Relaxed surfaces of PdSnSe2 (Pmn21)

Miller indices refer to the conventional cell with roughly a = 4.1 Å, b = 8.8 Å, c = 5.1 Å. A slab's termination, or an adsorbate's site, needn't be the most stable one. Unless it was free, the lattice is the bulk crystal's, which may come from another functional.

A (101) slab (6 Pd, 12 Se and 6 Sn atoms), relaxed in r2SCAN with the first 8 atoms held:
24
Lattice="6.4517 0 0 0 8.7065 0 0 0 22.298" pbc="T T F"
Se 5.943 3.456 10.281
Se 2.718 5.25 10.281
Sn 3.292 2.533 10.737
Sn 0.066 6.173 10.737
Pd 0.741 1.538 11.272
Pd 3.967 7.169 11.272
Se 4.905 0.587 12.017
Se 1.679 8.119 12.017
Se 1.829 3.332 6.982
Se 5.055 5.375 6.982
Sn 5.675 2.767 7.712
Sn 2.449 5.94 7.712
Pd 3.174 1.564 8.077
Pd 6.399 7.142 8.077
Se 0.919 0.579 8.718
Se 4.144 8.127 8.718
Se 3.523 3.286 13.523
Se 0.297 5.421 13.523
Sn 0.944 2.608 13.685
Sn 4.169 6.098 13.685
Pd 3.897 0.939 14.276
Pd 0.671 7.768 14.276
Se 1.744 0.934 15.545
Se 4.969 7.772 15.545

A (101) slab (6 Pd, 12 Se and 6 Sn atoms), relaxed in r2SCAN with the first 14 atoms held:
24
Lattice="6.4517 0 0 0 8.7065 0 0 0 22.298" pbc="T T F"
Se 1.744 0.934 5.503
Se 4.969 7.772 5.503
Pd 3.897 0.939 6.772
Pd 0.671 7.768 6.772
Sn 0.944 2.608 7.363
Sn 4.169 6.098 7.363
Se 3.523 3.286 7.525
Se 0.297 5.421 7.525
Se 4.905 0.587 9.031
Se 1.679 8.119 9.031
Pd 0.741 1.538 9.776
Pd 3.967 7.169 9.776
Sn 3.292 2.533 10.311
Sn 0.066 6.173 10.311
Se 5.915 3.469 10.68
Se 2.689 5.238 10.68
Se 0.903 0.582 12.325
Se 4.129 8.124 12.325
Pd 3.163 1.568 12.948
Pd 6.389 7.138 12.948
Sn 5.661 2.781 13.264
Sn 2.435 5.926 13.264
Se 1.813 3.341 14.025
Se 5.039 5.366 14.025

A (101) slab with CO added as an adsorbate (1 C, 1 O, 6 Pd, 12 Se and 6 Sn atoms), relaxed in r2SCAN with the first 14 atoms held:
26
Lattice="6.4517 0 0 0 8.7065 0 0 0 22.298" pbc="T T F"
Se 1.829 3.332 5.732
Se 5.055 5.375 5.732
Sn 5.675 2.767 6.462
Sn 2.449 5.94 6.462
Pd 3.174 1.564 6.827
Pd 6.399 7.142 6.827
Se 0.919 0.579 7.468
Se 4.144 8.127 7.468
Se 5.943 3.456 9.031
Se 2.718 5.25 9.031
Sn 3.292 2.533 9.487
Sn 0.066 6.173 9.487
Pd 0.741 1.538 10.022
Pd 3.967 7.169 10.022
Se 4.914 0.605 10.727
Se 1.664 8.102 10.85
Se 3.408 3.467 12.273
Se 0.307 5.197 12.255
Sn 4.231 6.262 12.472
Sn 0.708 2.326 12.568
Pd 4.532 1.423 13.123
Pd 1.49 7.278 13.214
Se 2.339 0.781 14.119
Se 5.43 8.048 14.098
C 1.807 6.449 14.926
O 1.949 5.98 15.948

A (101) slab with CO added as an adsorbate (1 C, 1 O, 6 Pd, 12 Se and 6 Sn atoms), relaxed in r2SCAN with the first 14 atoms held:
26
Lattice="6.4517 0 0 0 8.7065 0 0 0 22.298" pbc="T T F"
Se 1.829 3.332 5.732
Se 5.055 5.375 5.732
Sn 5.675 2.767 6.462
Sn 2.449 5.94 6.462
Pd 3.174 1.564 6.827
Pd 6.399 7.142 6.827
Se 0.919 0.579 7.468
Se 4.144 8.127 7.468
Se 5.943 3.456 9.031
Se 2.718 5.25 9.031
Sn 3.292 2.533 9.487
Sn 0.066 6.173 9.487
Pd 0.741 1.538 10.022
Pd 3.967 7.169 10.022
Se 5.039 0.409 11.046
Se 1.639 8.187 10.973
Se 0.383 5.353 12.245
Sn 1.068 2.823 12.254
Se 3.682 3.319 12.279
Sn 4.217 5.893 12.272
Pd 6.369 8.164 13.145
Pd 2.453 0.096 14.176
Se 4.328 7.259 14.418
Se 0.666 1.777 14.503
C 1.08 7.489 14.617
O 1.021 6.694 15.462

A (101) slab with CO2H added as an adsorbate (1 C, 1 H, 2 O, 6 Pd, 12 Se and 6 Sn atoms), relaxed in r2SCAN with the first 14 atoms held:
28
Lattice="6.4517 0 0 0 8.7065 0 0 0 22.298" pbc="T T F"
Se 1.829 3.332 5.732
Se 5.055 5.375 5.732
Sn 5.675 2.767 6.462
Sn 2.449 5.94 6.462
Pd 3.174 1.564 6.827
Pd 6.399 7.142 6.827
Se 0.919 0.579 7.468
Se 4.144 8.127 7.468
Se 5.943 3.456 9.031
Se 2.718 5.25 9.031
Sn 3.292 2.533 9.487
Sn 0.066 6.173 9.487
Pd 0.741 1.538 10.022
Pd 3.967 7.169 10.022
Se 4.883 0.6 10.733
Se 1.693 8.11 10.713
Se 0.289 5.261 12.221
Se 3.597 3.511 12.26
Sn 1.015 2.455 12.603
Sn 4.115 6.384 12.567
Pd 4.863 1.464 13.095
Pd 1.493 7.263 13.089
Se 2.438 0.626 14.019
Se 5.751 8.038 14.046
C 5.44 2.426 14.766
O 0.069 3.02 14.768
H 3.89 1.942 15.709
O 4.698 2.465 15.858

A (101) slab with CO2H added as an adsorbate (1 C, 1 H, 2 O, 6 Pd, 12 Se and 6 Sn atoms), relaxed in r2SCAN with the first 14 atoms held:
28
Lattice="6.4517 0 0 0 8.7065 0 0 0 22.298" pbc="T T F"
Se 1.744 0.934 5.503
Se 4.969 7.772 5.503
Pd 3.897 0.939 6.772
Pd 0.671 7.768 6.772
Sn 0.944 2.608 7.363
Sn 4.169 6.098 7.363
Se 3.523 3.286 7.525
Se 0.297 5.421 7.525
Se 4.905 0.587 9.031
Se 1.679 8.119 9.031
Pd 0.741 1.538 9.776
Pd 3.967 7.169 9.776
Sn 3.292 2.533 10.311
Sn 0.066 6.173 10.311
Se 5.913 3.461 10.738
Se 2.677 5.259 10.749
Se 4.158 8.169 12.318
Se 0.841 0.552 12.36
Pd 3.098 1.544 12.949
Pd 6.365 7.116 13.011
Sn 5.525 2.685 13.303
Sn 2.508 6.235 13.283
Se 1.807 3.453 13.804
Se 4.998 5.322 14.097
C 1.81 3.175 15.8
H 3.507 4.07 15.801
O 0.893 2.641 16.334
O 2.883 3.64 16.418

A (101) slab (6 Pd, 12 Se and 6 Sn atoms), relaxed in r2SCAN with the first 14 atoms held:
24
Lattice="6.4517 0 0 0 8.7065 0 0 0 22.298" pbc="T T F"
Se 1.829 3.332 5.732
Se 5.055 5.375 5.732
Sn 5.675 2.767 6.462
Sn 2.449 5.94 6.462
Pd 3.174 1.564 6.827
Pd 6.399 7.142 6.827
Se 0.919 0.579 7.468
Se 4.144 8.127 7.468
Se 5.943 3.456 9.031
Se 2.718 5.25 9.031
Sn 3.292 2.533 9.487
Sn 0.066 6.173 9.487
Pd 0.741 1.538 10.022
Pd 3.967 7.169 10.022
Se 4.932 0.556 10.855
Se 1.705 8.15 10.854
Se 3.541 3.279 12.291
Se 0.32 5.43 12.294
Sn 0.959 2.632 12.424
Sn 4.192 6.074 12.422
Pd 3.843 0.922 13.067
Pd 0.616 7.791 13.066
Se 1.679 0.971 14.323
Se 4.902 7.739 14.32
